Relaxed structures from a DFT study of these cases:
- MoCl5 adsorbed on a full inhibitor layer of C6H6 (bound by C6H6 → C6H5* + ½ H2; 2.6 per nm²) on bare Mo(110)
- the reaction MoCl5 → MoCl4* + Cl* at a full inhibitor layer of C6H6 (bound by C6H6 → C6H5* + ½ H2; 2.6 per nm²) on bare Mo(110)
- MoCl5 adsorbed on a full inhibitor layer of C6H6 (bound by C6H6 → C6H5* + ½ H2; 2.6 per nm²), less one molecule per cell, on bare Mo(110)
- the reaction MoCl5 → MoCl4* + Cl* at a full inhibitor layer of C6H6 (bound by C6H6 → C6H5* + ½ H2; 2.6 per nm²), less one molecule per cell, on bare Mo(110)

They can include metastable forms and reference structures, such as a clean host or a free molecule. Learned potentials proposed many of the starting structures, and made any amorphous part.

A slab (C24Cl5H20Mo89, net moment 2 μB), relaxed in r2SCAN+rVV10 with the first 44 atoms held:
138
Lattice="12.9631 0 0 -6.1003 11.8623 0 0 0 27.5" pbc="T T F"
Mo 6.482 0 6
Mo 9.15 0.539 6
Mo 11.819 1.078 6
Mo 1.525 1.618 6
Mo 4.194 2.157 6
Mo 6.863 2.696 6
Mo 9.532 3.235 6
Mo -0.762 3.774 6
Mo 1.906 4.314 6
Mo 4.575 4.853 6
Mo 7.244 5.392 6
Mo -3.05 5.931 6
Mo -0.381 6.47 6
Mo 2.288 7.01 6
Mo 4.957 7.549 6
Mo 7.625 8.088 6
Mo -2.669 8.627 6
Mo 0 9.166 6
Mo 2.669 9.706 6
Mo 5.338 10.245 6
Mo -4.957 10.784 6
Mo -2.288 11.323 6
Mo 0 0 8.223
Mo 2.669 0.539 8.223
Mo 5.338 1.078 8.223
Mo 8.007 1.618 8.223
Mo 10.676 2.157 8.223
Mo 0.381 2.696 8.223
Mo 3.05 3.235 8.223
Mo 5.719 3.774 8.223
Mo 8.388 4.314 8.223
Mo -1.906 4.853 8.223
Mo 0.763 5.392 8.223
Mo 3.431 5.931 8.223
Mo 6.1 6.47 8.223
Mo 8.769 7.01 8.223
Mo -1.525 7.549 8.223
Mo 1.144 8.088 8.223
Mo 3.813 8.627 8.223
Mo 6.482 9.166 8.223
Mo -3.813 9.706 8.223
Mo -1.144 10.245 8.223
Mo 1.525 10.784 8.223
Mo 4.194 11.323 8.223
Mo 11.816 1.1 10.437
Mo 6.847 2.705 10.432
Mo -0.755 3.807 10.398
Mo 7.267 5.389 10.445
Mo 2.289 7.028 10.439
Mo -2.691 8.622 10.44
Mo 2.674 9.732 10.406
Mo 6.475 0.034 10.482
Mo 9.138 0.527 10.492
Mo 1.507 1.603 10.464
Mo 4.156 2.15 10.474
Mo 9.548 3.25 10.482
Mo 1.921 4.31 10.474
Mo 4.601 4.843 10.466
Mo -3.048 5.976 10.467
Mo -0.363 6.449 10.456
Mo 4.94 7.541 10.463
Mo 7.571 8.091 10.451
Mo 0.012 9.173 10.473
Mo 5.342 10.252 10.481
Mo -4.939 10.775 10.465
Mo -2.279 11.304 10.453
Mo 5.418 1.022 12.642
Mo 10.707 2.159 12.561
Mo 0.354 2.704 12.591
Mo 3.104 3.217 12.643
Mo 5.699 3.786 12.585
Mo 8.443 4.261 12.58
Mo 0.777 5.387 12.63
Mo 1.145 8.066 12.588
Mo 3.825 8.604 12.606
Mo -3.805 9.691 12.593
Mo -1.153 10.269 12.599
Mo 4.184 11.364 12.64
Mo 8.019 1.743 12.737
Mo 3.398 5.879 12.656
Mo 6.204 6.443 12.743
Mo 8.798 7.054 12.656
Mo -1.468 7.589 12.654
Mo 6.497 9.174 12.65
Mo 1.627 10.649 12.726
Mo 6.826 11.81 12.671
Mo 2.713 0.546 12.753
Mo -1.847 4.809 12.754
C 0.024 11.481 14.144
C 4.327 7.316 14.221
C 0.771 1.48 14.27
C -2.867 6.598 14.26
C 6.686 0.977 14.552
C 2.68 11.538 14.622
C 2.18 1.604 14.683
C 4.333 4.915 14.741
C 5.817 5.038 14.659
C 10.024 5.194 14.691
C -0.497 5.28 14.685
C 5.714 7.47 14.674
C -3.875 11.028 14.692
C 0.051 0.322 14.813
C 8.121 0.988 14.8
C 3.6 6.147 14.768
C -0.483 6.761 14.819
C -1.752 7.399 14.81
C 0.588 10.314 14.795
C -5.35 10.943 14.817
H 3.747 11.515 14.902
C 2.883 0.414 15.001
H 2.552 2.573 15.029
H 6.382 4.165 14.997
C -1.717 4.545 14.995
H 9.07 4.742 14.995
H 0.416 4.763 15.001
C 6.447 6.302 14.988
H 6.075 8.445 15.016
H -3.326 10.134 15.007
C 1.972 10.341 15.016
H 0.001 9.463 15.128
H 6.101 1.606 15.229
H 12.078 0.436 15.347
H 3.949 4.084 15.329
H 2.76 6.292 15.438
H 0.349 7.209 15.363
H -1.947 8.289 15.397
H 7.21 10.113 15.392
H 3.865 0.42 15.458
H -1.666 3.571 15.467
H 7.388 6.351 15.521
H 2.495 9.511 15.479
H 8.5 1.645 15.581
Cl 4.827 10.046 16.723
Cl 2.47 7.986 17.659
Cl 4.957 5.87 17.843
Cl 7.231 8.234 17.872
Mo 4.849 8.142 18.049
Cl 4.712 8.7 20.194

A slab (C24Cl5H20Mo89, net moment 2 μB), relaxed in r2SCAN+rVV10 with the first 44 atoms held:
138
Lattice="12.9631 0 0 -6.1003 11.8623 0 0 0 27.5" pbc="T T F"
Mo 6.482 0 6
Mo 9.15 0.539 6
Mo 11.819 1.078 6
Mo 1.525 1.618 6
Mo 4.194 2.157 6
Mo 6.863 2.696 6
Mo 9.532 3.235 6
Mo -0.762 3.774 6
Mo 1.906 4.314 6
Mo 4.575 4.853 6
Mo 7.244 5.392 6
Mo -3.05 5.931 6
Mo -0.381 6.47 6
Mo 2.288 7.01 6
Mo 4.957 7.549 6
Mo 7.625 8.088 6
Mo -2.669 8.627 6
Mo 0 9.166 6
Mo 2.669 9.706 6
Mo 5.338 10.245 6
Mo -4.957 10.784 6
Mo -2.288 11.323 6
Mo 0 0 8.223
Mo 2.669 0.539 8.223
Mo 5.338 1.078 8.223
Mo 8.007 1.618 8.223
Mo 10.676 2.157 8.223
Mo 0.381 2.696 8.223
Mo 3.05 3.235 8.223
Mo 5.719 3.774 8.223
Mo 8.388 4.314 8.223
Mo -1.906 4.853 8.223
Mo 0.763 5.392 8.223
Mo 3.431 5.931 8.223
Mo 6.1 6.47 8.223
Mo 8.769 7.01 8.223
Mo -1.525 7.549 8.223
Mo 1.144 8.088 8.223
Mo 3.813 8.627 8.223
Mo 6.482 9.166 8.223
Mo -3.813 9.706 8.223
Mo -1.144 10.245 8.223
Mo 1.525 10.784 8.223
Mo 4.194 11.323 8.223
Mo 11.815 1.1 10.436
Mo 6.847 2.706 10.431
Mo -0.754 3.807 10.398
Mo 7.267 5.39 10.446
Mo 2.289 7.029 10.438
Mo -2.691 8.622 10.44
Mo 2.674 9.732 10.407
Mo 6.474 0.034 10.481
Mo 9.138 0.527 10.492
Mo 1.507 1.603 10.464
Mo 4.157 2.151 10.474
Mo 9.548 3.25 10.482
Mo 1.921 4.31 10.473
Mo 4.602 4.844 10.467
Mo -3.048 5.976 10.466
Mo -0.363 6.449 10.456
Mo 4.941 7.542 10.464
Mo 7.57 8.091 10.452
Mo 0.012 9.173 10.474
Mo 5.341 10.253 10.48
Mo -4.939 10.775 10.465
Mo -2.279 11.305 10.452
Mo 5.418 1.022 12.641
Mo 10.708 2.159 12.56
Mo 0.354 2.703 12.591
Mo 3.105 3.216 12.642
Mo 5.698 3.787 12.587
Mo 8.443 4.261 12.58
Mo 0.778 5.388 12.629
Mo 1.145 8.066 12.588
Mo 3.826 8.602 12.607
Mo -3.805 9.691 12.593
Mo -1.153 10.268 12.599
Mo 4.183 11.364 12.639
Mo 8.019 1.743 12.736
Mo 3.398 5.879 12.655
Mo 6.206 6.445 12.747
Mo 8.798 7.055 12.656
Mo -1.468 7.587 12.656
Mo 6.497 9.176 12.651
Mo 1.626 10.649 12.726
Mo 6.826 11.81 12.671
Mo 2.714 0.547 12.752
Mo -1.844 4.808 12.751
C 0.022 11.484 14.144
C 4.333 7.31 14.219
C 0.77 1.479 14.271
C -2.868 6.593 14.26
C 6.684 0.98 14.551
C 2.677 11.543 14.62
C 2.179 1.604 14.682
C 4.339 4.909 14.738
C 5.823 5.034 14.661
C 10.028 5.187 14.687
C -0.494 5.282 14.684
C 5.716 7.466 14.682
C -3.874 11.028 14.692
C 0.05 0.319 14.812
C 8.119 0.993 14.8
C 3.605 6.141 14.765
C -0.484 6.763 14.818
C -1.755 7.396 14.811
C 0.586 10.318 14.794
C -5.349 10.94 14.812
H 3.745 11.52 14.898
C 2.882 0.415 15.001
H 2.551 2.574 15.028
H 6.391 4.163 15
C -1.711 4.542 14.991
H 9.075 4.726 14.985
H 0.42 4.767 15.001
C 6.45 6.299 14.994
H 6.074 8.441 15.025
H -3.324 10.135 15.009
C 1.971 10.345 15.014
H 0 9.466 15.128
H 6.099 1.61 15.228
H 12.079 0.43 15.349
H 3.955 4.077 15.325
H 2.768 6.286 15.44
H 0.347 7.213 15.363
H -1.953 8.285 15.399
H 7.21 10.11 15.387
H 3.864 0.422 15.456
H -1.658 3.567 15.461
H 7.39 6.347 15.529
H 2.494 9.515 15.477
H 8.497 1.647 15.582
Cl 4.808 10.054 16.715
Cl 2.434 7.996 17.635
Cl 4.942 5.899 17.847
Cl 7.19 8.292 17.956
Mo 4.808 8.168 18.061
Cl 4.609 8.734 20.201

A slab (C24H20Mo88), relaxed in r2SCAN+rVV10 with the first 44 atoms held:
132
Lattice="12.9631 0 0 -6.1003 11.8623 0 0 0 22.5" pbc="T T F"
Mo 6.482 0 6
Mo 9.15 0.539 6
Mo 11.819 1.078 6
Mo 1.525 1.618 6
Mo 4.194 2.157 6
Mo 6.863 2.696 6
Mo 9.532 3.235 6
Mo -0.762 3.774 6
Mo 1.906 4.314 6
Mo 4.575 4.853 6
Mo 7.244 5.392 6
Mo -3.05 5.931 6
Mo -0.381 6.47 6
Mo 2.288 7.01 6
Mo 4.957 7.549 6
Mo 7.625 8.088 6
Mo -2.669 8.627 6
Mo 0 9.166 6
Mo 2.669 9.706 6
Mo 5.338 10.245 6
Mo -4.957 10.784 6
Mo -2.288 11.323 6
Mo 0 0 8.223
Mo 2.669 0.539 8.223
Mo 5.338 1.078 8.223
Mo 8.007 1.618 8.223
Mo 10.676 2.157 8.223
Mo 0.381 2.696 8.223
Mo 3.05 3.235 8.223
Mo 5.719 3.774 8.223
Mo 8.388 4.314 8.223
Mo -1.906 4.853 8.223
Mo 0.763 5.392 8.223
Mo 3.431 5.931 8.223
Mo 6.1 6.47 8.223
Mo 8.769 7.01 8.223
Mo -1.525 7.549 8.223
Mo 1.144 8.088 8.223
Mo 3.813 8.627 8.223
Mo 6.482 9.166 8.223
Mo -3.813 9.706 8.223
Mo -1.144 10.245 8.223
Mo 1.525 10.784 8.223
Mo 4.194 11.323 8.223
Mo 11.816 1.101 10.437
Mo 6.843 2.704 10.434
Mo -0.755 3.806 10.397
Mo 2.292 7.027 10.442
Mo -2.694 8.621 10.437
Mo 2.674 9.731 10.406
Mo 6.478 0.033 10.486
Mo 9.135 0.527 10.492
Mo 1.507 1.601 10.466
Mo 4.158 2.148 10.476
Mo 9.546 3.25 10.482
Mo 1.925 4.314 10.476
Mo 4.599 4.845 10.471
Mo 7.263 5.392 10.454
Mo -3.05 5.974 10.466
Mo -0.366 6.448 10.45
Mo 4.938 7.536 10.469
Mo 7.569 8.09 10.45
Mo 0.013 9.174 10.475
Mo 5.344 10.255 10.479
Mo -4.939 10.778 10.463
Mo -2.277 11.305 10.455
Mo 5.423 1.017 12.65
Mo 10.707 2.161 12.558
Mo 0.354 2.712 12.586
Mo 3.098 3.214 12.645
Mo 5.712 3.774 12.576
Mo 8.439 4.256 12.585
Mo 0.776 5.387 12.617
Mo 1.138 8.063 12.576
Mo 3.823 8.612 12.603
Mo 6.489 9.173 12.636
Mo -3.803 9.687 12.579
Mo -1.155 10.27 12.597
Mo 4.186 11.367 12.628
Mo 2.71 0.543 12.748
Mo 8.025 1.737 12.743
Mo -1.855 4.808 12.746
Mo 3.399 5.879 12.679
Mo 8.785 7.052 12.652
Mo -1.475 7.59 12.655
Mo 6.824 11.813 12.686
Mo 6.188 6.443 12.766
Mo 1.634 10.64 12.75
C 0.036 11.466 14.164
C 0.751 1.524 14.298
C -2.899 6.61 14.28
C 4.274 7.384 14.284
C 6.706 0.961 14.556
C 2.172 1.613 14.676
C 5.711 5.063 14.689
C 10.01 5.196 14.679
C -0.51 5.295 14.67
C 5.676 7.493 14.707
C -3.939 11.039 14.685
C 2.702 11.512 14.652
C 0.012 0.382 14.832
C 8.149 0.971 14.802
C 4.231 4.985 14.808
C 3.533 6.231 14.817
C -0.502 6.777 14.794
C -1.779 7.409 14.809
C 0.598 10.297 14.81
C -5.414 10.986 14.825
H 3.777 11.487 14.903
C 2.856 0.406 14.989
H 2.574 2.575 15.009
H 6.259 4.159 14.973
C -1.724 4.55 14.978
H 9.057 4.723 14.963
H 0.409 4.775 14.966
C 6.385 6.304 15.013
H 6.068 8.463 15.024
H -3.404 10.124 14.966
C 1.985 10.318 15.034
H 0.009 9.435 15.109
H 6.127 1.597 15.233
H 12.01 0.509 15.307
H 2.594 6.352 15.345
H 0.332 7.234 15.326
H 3.851 0.389 15.415
H -1.667 3.565 15.427
H 3.825 4.143 15.364
H -1.956 8.322 15.365
H 2.514 9.459 15.434
H 7.131 10.144 15.371
H 7.366 6.317 15.473
H 8.522 1.637 15.579

A slab (C24Cl5H20Mo89, net moment 1.1 μB), relaxed in r2SCAN+rVV10 with the first 44 atoms held:
138
Lattice="12.9631 0 0 -6.1003 11.8623 0 0 0 27.5" pbc="T T F"
Mo 6.482 0 6
Mo 9.15 0.539 6
Mo 11.819 1.078 6
Mo 1.525 1.618 6
Mo 4.194 2.157 6
Mo 6.863 2.696 6
Mo 9.532 3.235 6
Mo -0.762 3.774 6
Mo 1.906 4.314 6
Mo 4.575 4.853 6
Mo 7.244 5.392 6
Mo -3.05 5.931 6
Mo -0.381 6.47 6
Mo 2.288 7.01 6
Mo 4.957 7.549 6
Mo 7.625 8.088 6
Mo -2.669 8.627 6
Mo 0 9.166 6
Mo 2.669 9.706 6
Mo 5.338 10.245 6
Mo -4.957 10.784 6
Mo -2.288 11.323 6
Mo 0 0 8.223
Mo 2.669 0.539 8.223
Mo 5.338 1.078 8.223
Mo 8.007 1.618 8.223
Mo 10.676 2.157 8.223
Mo 0.381 2.696 8.223
Mo 3.05 3.235 8.223
Mo 5.719 3.774 8.223
Mo 8.388 4.314 8.223
Mo -1.906 4.853 8.223
Mo 0.763 5.392 8.223
Mo 3.431 5.931 8.223
Mo 6.1 6.47 8.223
Mo 8.769 7.01 8.223
Mo -1.525 7.549 8.223
Mo 1.144 8.088 8.223
Mo 3.813 8.627 8.223
Mo 6.482 9.166 8.223
Mo -3.813 9.706 8.223
Mo -1.144 10.245 8.223
Mo 1.525 10.784 8.223
Mo 4.194 11.323 8.223
Mo 1.532 1.606 10.449
Mo 4.187 2.147 10.427
Mo 6.861 2.73 10.427
Mo 4.58 4.836 10.439
Mo 2.677 9.725 10.407
Mo 5.326 10.261 10.408
Mo -4.968 10.777 10.447
Mo -2.256 11.282 10.41
Mo 6.504 0.039 10.461
Mo 9.159 0.556 10.481
Mo 11.858 1.086 10.479
Mo 9.551 3.262 10.469
Mo -0.759 3.764 10.453
Mo 1.887 4.29 10.524
Mo 7.257 5.413 10.454
Mo 9.894 5.934 10.469
Mo -0.418 6.44 10.483
Mo 2.254 7.008 10.466
Mo 4.918 7.524 10.45
Mo 7.587 8.106 10.469
Mo -2.683 8.613 10.505
Mo 0.024 9.166 10.487
Mo 2.706 0.521 12.518
Mo 5.67 3.787 12.525
Mo 5.453 1.028 12.618
Mo 8.041 1.744 12.635
Mo 3.128 3.142 12.628
Mo 1.129 8.028 12.568
Mo 3.806 8.681 12.559
Mo 6.407 9.147 12.593
Mo -1.102 10.369 12.578
Mo 4.22 11.391 12.584
Mo 6.867 11.794 12.597
Mo 10.717 2.173 12.687
Mo 8.32 4.396 12.717
Mo -1.972 4.888 12.735
Mo 0.699 5.368 12.688
Mo 6.016 6.451 12.671
Mo -1.583 7.602 12.689
Mo -3.779 9.714 12.654
Mo 1.664 10.67 12.737
Mo 3.345 5.818 12.768
Mo 8.699 6.994 12.763
Mo 0.34 2.642 12.883
C 1.315 0.969 14.174
C 3.441 7.561 14.212
C 0.142 11.501 14.153
C 6.794 1.013 14.497
C 2.642 1.524 14.498
H 2.722 2.668 14.5
C 4.91 7.799 14.509
Cl 7.904 8.712 14.52
Cl -2.139 9.406 14.479
C 2.799 11.586 14.597
C 8.236 1.034 14.717
C -0.608 5.201 14.688
C 4.942 5.368 14.658
C 10.723 3.367 14.764
C 5.66 6.608 14.827
H 3.882 11.58 14.831
C -1.182 2.402 14.877
C 0.459 4.221 14.858
H 5.483 4.459 14.933
C -1.978 4.773 14.88
C 2.753 6.476 14.85
C 0.721 10.37 14.857
C 3.528 5.291 14.971
H -0.397 6.203 15.042
C 2.102 10.413 15.045
H 6.592 11.531 14.986
C 0.762 0.022 15.107
H 9.749 3.033 15.067
Cl 7.866 4.237 15.114
Mo 9.45 6.097 15.15
H 5.181 8.682 15.091
H 6.236 1.668 15.171
C 0.13 2.883 15.152
H 0.154 9.519 15.217
H 11.534 1.428 15.281
H 1.378 4.562 15.302
H 1.753 6.558 15.266
H 8.593 1.709 15.492
H 3.19 4.414 15.509
H 6.51 6.646 15.498
H 2.635 9.571 15.467
C 3.333 1.016 15.651
H 0.752 2.345 15.849
H 4.282 1.465 15.923
C -4.624 11.424 16.186
C 2.782 0.043 16.441
Cl -1.892 7.276 16.489
H -5.062 10.69 16.852
Cl 8.134 6.578 17.118
H -2.772 11.53 17.297

A slab (C18Cl5H15Mo89, net moment 0.5 μB), relaxed in r2SCAN+rVV10 with the first 44 atoms held:
127
Lattice="12.9631 0 0 -6.1003 11.8623 0 0 0 25" pbc="T T F"
Mo 6.482 0 6
Mo 9.15 0.539 6
Mo 11.819 1.078 6
Mo 1.525 1.618 6
Mo 4.194 2.157 6
Mo 6.863 2.696 6
Mo 9.532 3.235 6
Mo -0.762 3.774 6
Mo 1.906 4.314 6
Mo 4.575 4.853 6
Mo 7.244 5.392 6
Mo -3.05 5.931 6
Mo -0.381 6.47 6
Mo 2.288 7.01 6
Mo 4.957 7.549 6
Mo 7.625 8.088 6
Mo -2.669 8.627 6
Mo 0 9.166 6
Mo 2.669 9.706 6
Mo 5.338 10.245 6
Mo -4.957 10.784 6
Mo -2.288 11.323 6
Mo 0 0 8.223
Mo 2.669 0.539 8.223
Mo 5.338 1.078 8.223
Mo 8.007 1.618 8.223
Mo 10.676 2.157 8.223
Mo 0.381 2.696 8.223
Mo 3.05 3.235 8.223
Mo 5.719 3.774 8.223
Mo 8.388 4.314 8.223
Mo -1.906 4.853 8.223
Mo 0.763 5.392 8.223
Mo 3.431 5.931 8.223
Mo 6.1 6.47 8.223
Mo 8.769 7.01 8.223
Mo -1.525 7.549 8.223
Mo 1.144 8.088 8.223
Mo 3.813 8.627 8.223
Mo 6.482 9.166 8.223
Mo -3.813 9.706 8.223
Mo -1.144 10.245 8.223
Mo 1.525 10.784 8.223
Mo 4.194 11.323 8.223
Mo 6.857 2.709 10.431
Mo -0.749 3.78 10.432
Mo 7.248 5.387 10.439
Mo 2.291 7.031 10.428
Mo 7.57 8.098 10.446
Mo -2.681 8.619 10.419
Mo 2.675 9.734 10.423
Mo -4.937 10.782 10.448
Mo -2.274 11.315 10.447
Mo 6.489 0.035 10.489
Mo 9.145 0.536 10.53
Mo 11.814 1.098 10.456
Mo 1.521 1.607 10.466
Mo 4.181 2.154 10.454
Mo 9.536 3.255 10.476
Mo 1.917 4.303 10.48
Mo 4.6 4.846 10.46
Mo -3.049 5.96 10.46
Mo -0.365 6.442 10.451
Mo 4.942 7.551 10.468
Mo 0.003 9.168 10.477
Mo 5.308 10.238 10.467
Mo 5.433 1.053 12.621
Mo 10.755 2.179 12.623
Mo 3.087 3.253 12.632
Mo 5.687 3.813 12.587
Mo 8.443 4.26 12.594
Mo 0.771 5.431 12.576
Mo 3.405 5.902 12.629
Mo 8.746 7.032 12.59
Mo 1.132 8.08 12.582
Mo 3.826 8.599 12.633
Mo 6.482 9.159 12.625
Mo -3.797 9.718 12.584
Mo -1.198 10.261 12.595
Mo 6.864 11.829 12.589
Mo 2.722 0.531 12.677
Mo 8.02 1.742 12.744
Mo 0.436 2.66 12.661
Mo -1.864 4.813 12.747
Mo -1.504 7.591 12.657
Mo 4.153 11.324 12.695
Mo 6.187 6.455 12.797
Mo 1.614 10.614 12.771
C -0.011 11.508 14.091
C -3.04 6.726 14.288
C 4.264 7.277 14.262
C 6.707 0.958 14.538
Mo 1.011 0.878 14.749
Cl 11.429 0.891 14.684
C 4.344 4.86 14.743
C 5.819 5.017 14.687
C 9.951 5.303 14.668
C -0.606 5.581 14.689
Cl 7.728 10.156 14.694
C 8.134 0.847 14.796
C 3.566 6.066 14.766
C -0.692 7.044 14.842
C 5.632 7.446 14.777
C -1.995 7.595 14.823
C 0.383 10.299 14.76
C 2.583 11.335 14.761
Cl 1.534 3.232 14.872
H 6.403 4.151 15.006
C -1.747 4.748 14.996
H 9.03 4.794 14.987
H 0.35 5.165 15.001
Cl 3.357 0.598 15.115
C 6.397 6.296 15.054
H 5.951 8.416 15.146
H -0.309 9.517 15.053
C 1.748 10.203 15.067
H 3.594 11.207 15.14
H 6.142 1.591 15.227
H 3.968 3.987 15.268
H 0.136 7.536 15.349
H -2.242 8.559 15.253
H 2.679 6.142 15.386
H 8.572 1.535 15.521
H -1.623 3.78 15.467
H 2.176 9.317 15.523
H 7.357 6.357 15.552
Cl 0.589 0.659 17.111

A slab (C18Cl5H15Mo89, net moment 0.8 μB), relaxed in r2SCAN+rVV10 with the first 44 atoms held:
127
Lattice="12.9631 0 0 -6.1003 11.8623 0 0 0 25" pbc="T T F"
Mo 6.482 0 6
Mo 9.15 0.539 6
Mo 11.819 1.078 6
Mo 1.525 1.618 6
Mo 4.194 2.157 6
Mo 6.863 2.696 6
Mo 9.532 3.235 6
Mo -0.762 3.774 6
Mo 1.906 4.314 6
Mo 4.575 4.853 6
Mo 7.244 5.392 6
Mo -3.05 5.931 6
Mo -0.381 6.47 6
Mo 2.288 7.01 6
Mo 4.957 7.549 6
Mo 7.625 8.088 6
Mo -2.669 8.627 6
Mo 0 9.166 6
Mo 2.669 9.706 6
Mo 5.338 10.245 6
Mo -4.957 10.784 6
Mo -2.288 11.323 6
Mo 0 0 8.223
Mo 2.669 0.539 8.223
Mo 5.338 1.078 8.223
Mo 8.007 1.618 8.223
Mo 10.676 2.157 8.223
Mo 0.381 2.696 8.223
Mo 3.05 3.235 8.223
Mo 5.719 3.774 8.223
Mo 8.388 4.314 8.223
Mo -1.906 4.853 8.223
Mo 0.763 5.392 8.223
Mo 3.431 5.931 8.223
Mo 6.1 6.47 8.223
Mo 8.769 7.01 8.223
Mo -1.525 7.549 8.223
Mo 1.144 8.088 8.223
Mo 3.813 8.627 8.223
Mo 6.482 9.166 8.223
Mo -3.813 9.706 8.223
Mo -1.144 10.245 8.223
Mo 1.525 10.784 8.223
Mo 4.194 11.323 8.223
Mo 11.804 1.085 10.438
Mo 4.187 2.17 10.443
Mo 6.859 2.712 10.43
Mo -0.742 3.779 10.434
Mo 7.258 5.392 10.449
Mo 2.29 7.023 10.443
Mo -2.688 8.63 10.427
Mo 2.667 9.733 10.412
Mo 6.482 0.028 10.489
Mo 9.129 0.525 10.496
Mo 1.521 1.612 10.459
Mo 9.55 3.252 10.491
Mo 1.915 4.303 10.483
Mo 4.598 4.846 10.461
Mo -3.048 5.965 10.46
Mo -0.366 6.438 10.45
Mo 4.942 7.535 10.464
Mo 7.592 8.105 10.46
Mo 0.014 9.176 10.473
Mo 5.317 10.239 10.459
Mo -4.949 10.794 10.458
Mo -2.285 11.303 10.451
Mo 2.696 0.565 12.611
Mo 5.438 1.043 12.61
Mo 10.699 2.161 12.565
Mo 0.361 2.678 12.643
Mo 5.726 3.794 12.574
Mo 8.44 4.278 12.6
Mo 0.756 5.381 12.623
Mo 8.771 7.062 12.618
Mo -1.474 7.583 12.625
Mo 1.142 8.058 12.577
Mo 3.81 8.576 12.617
Mo 6.467 9.17 12.587
Mo -1.183 10.277 12.611
Mo 6.84 11.856 12.577
Mo 8.014 1.734 12.729
Mo 3.107 3.225 12.651
Mo 3.394 5.87 12.663
Mo -3.774 9.748 12.711
Mo 4.163 11.316 12.659
Mo -1.867 4.819 12.763
Mo 6.176 6.432 12.793
Mo 1.634 10.64 12.766
C 0.003 11.487 14.132
C -2.897 6.685 14.241
C 4.306 7.339 14.276
C 6.651 0.987 14.544
C 5.678 4.986 14.687
C -0.548 5.323 14.694
C 9.967 5.287 14.665
Cl 5.966 10.834 14.742
C 2.639 11.56 14.72
Mo 1.302 0.129 14.815
C 8.074 1.006 14.824
Cl 3.32 1.555 14.829
C 4.194 4.934 14.786
C 3.522 6.192 14.793
C -0.504 6.803 14.781
C 5.682 7.412 14.796
C -1.762 7.459 14.775
C 0.538 10.328 14.81
H 6.208 4.072 14.975
C -1.792 4.631 15.005
H 0.346 4.796 15.037
H 9.005 4.846 14.969
H 3.678 11.562 15.049
Cl 0.132 2.249 15.068
C 6.357 6.208 15.063
H -0.064 9.481 15.123
C 1.916 10.362 15.073
H 6.042 1.612 15.199
H 6.095 8.35 15.154
Cl -3.837 9.798 15.158
H 3.751 4.098 15.32
H 0.333 7.256 15.312
H -1.924 8.381 15.317
H 2.609 6.343 15.358
H -1.785 3.673 15.506
H 2.438 9.52 15.515
H 8.44 1.699 15.579
H 7.321 6.196 15.557
Cl 1.248 0.202 17.241

A slab (C18H15Mo88), relaxed in r2SCAN+rVV10 with the first 44 atoms held:
121
Lattice="12.9631 0 0 -6.1003 11.8623 0 0 0 22.5" pbc="T T F"
Mo 6.482 0 6
Mo 9.15 0.539 6
Mo 11.819 1.078 6
Mo 1.525 1.618 6
Mo 4.194 2.157 6
Mo 6.863 2.696 6
Mo 9.532 3.235 6
Mo -0.762 3.774 6
Mo 1.906 4.314 6
Mo 4.575 4.853 6
Mo 7.244 5.392 6
Mo -3.05 5.931 6
Mo -0.381 6.47 6
Mo 2.288 7.01 6
Mo 4.957 7.549 6
Mo 7.625 8.088 6
Mo -2.669 8.627 6
Mo 0 9.166 6
Mo 2.669 9.706 6
Mo 5.338 10.245 6
Mo -4.957 10.784 6
Mo -2.288 11.323 6
Mo 0 0 8.223
Mo 2.669 0.539 8.223
Mo 5.338 1.078 8.223
Mo 8.007 1.618 8.223
Mo 10.676 2.157 8.223
Mo 0.381 2.696 8.223
Mo 3.05 3.235 8.223
Mo 5.719 3.774 8.223
Mo 8.388 4.314 8.223
Mo -1.906 4.853 8.223
Mo 0.763 5.392 8.223
Mo 3.431 5.931 8.223
Mo 6.1 6.47 8.223
Mo 8.769 7.01 8.223
Mo -1.525 7.549 8.223
Mo 1.144 8.088 8.223
Mo 3.813 8.627 8.223
Mo 6.482 9.166 8.223
Mo -3.813 9.706 8.223
Mo -1.144 10.245 8.223
Mo 1.525 10.784 8.223
Mo 4.194 11.323 8.223
Mo 6.849 2.705 10.437
Mo -0.741 3.771 10.431
Mo 7.264 5.392 10.447
Mo 2.285 7.03 10.439
Mo 7.573 8.091 10.445
Mo -2.69 8.626 10.432
Mo 2.665 9.736 10.41
Mo 6.473 0.031 10.491
Mo 9.129 0.528 10.501
Mo 11.813 1.069 10.452
Mo 1.531 1.607 10.462
Mo 4.183 2.166 10.454
Mo 9.543 3.246 10.476
Mo 1.937 4.32 10.463
Mo 4.61 4.852 10.472
Mo -3.043 5.961 10.458
Mo -0.37 6.443 10.452
Mo 4.934 7.542 10.465
Mo 0.009 9.177 10.476
Mo 5.332 10.252 10.477
Mo -4.962 10.782 10.458
Mo -2.284 11.319 10.466
Mo 0.39 2.666 12.543
Mo 2.65 0.544 12.598
Mo 10.729 2.152 12.593
Mo 3.056 3.19 12.612
Mo 5.704 3.778 12.572
Mo 8.438 4.26 12.583
Mo 0.781 5.379 12.618
Mo 8.777 7.056 12.635
Mo 1.141 8.066 12.57
Mo 3.817 8.616 12.597
Mo 6.52 9.188 12.619
Mo -3.802 9.711 12.566
Mo -1.206 10.274 12.641
Mo 4.209 11.365 12.648
Mo 6.862 11.847 12.618
Mo 5.381 1.034 12.664
Mo 8.011 1.736 12.735
Mo -1.855 4.786 12.742
Mo 3.395 5.876 12.67
Mo -1.476 7.578 12.656
Mo 6.185 6.442 12.77
Mo 1.62 10.649 12.755
C 0.013 11.493 14.17
C -2.912 6.595 14.263
C 4.286 7.388 14.264
C 6.697 0.982 14.556
C 2.687 11.526 14.648
C 5.715 5.07 14.686
C 9.995 5.178 14.655
C -0.526 5.285 14.672
C 5.686 7.51 14.695
C 8.135 0.984 14.802
C 4.232 4.984 14.783
C 3.539 6.232 14.8
C -0.532 6.765 14.826
C -1.805 7.391 14.818
C 0.572 10.324 14.811
H 9.04 4.709 14.945
H 3.764 11.504 14.904
H 6.265 4.171 14.98
C -1.741 4.532 14.969
H 0.394 4.776 14.982
C 6.386 6.317 15.011
H 6.089 8.486 14.999
C 1.963 10.335 15.03
H -0.023 9.468 15.117
H 6.116 1.628 15.218
H 3.805 4.118 15.29
H 2.61 6.361 15.342
H -1.997 8.329 15.326
H -1.691 3.557 15.441
H 0.3 7.225 15.357
H 2.487 9.475 15.433
H 7.364 6.328 15.477
H 8.518 1.653 15.571
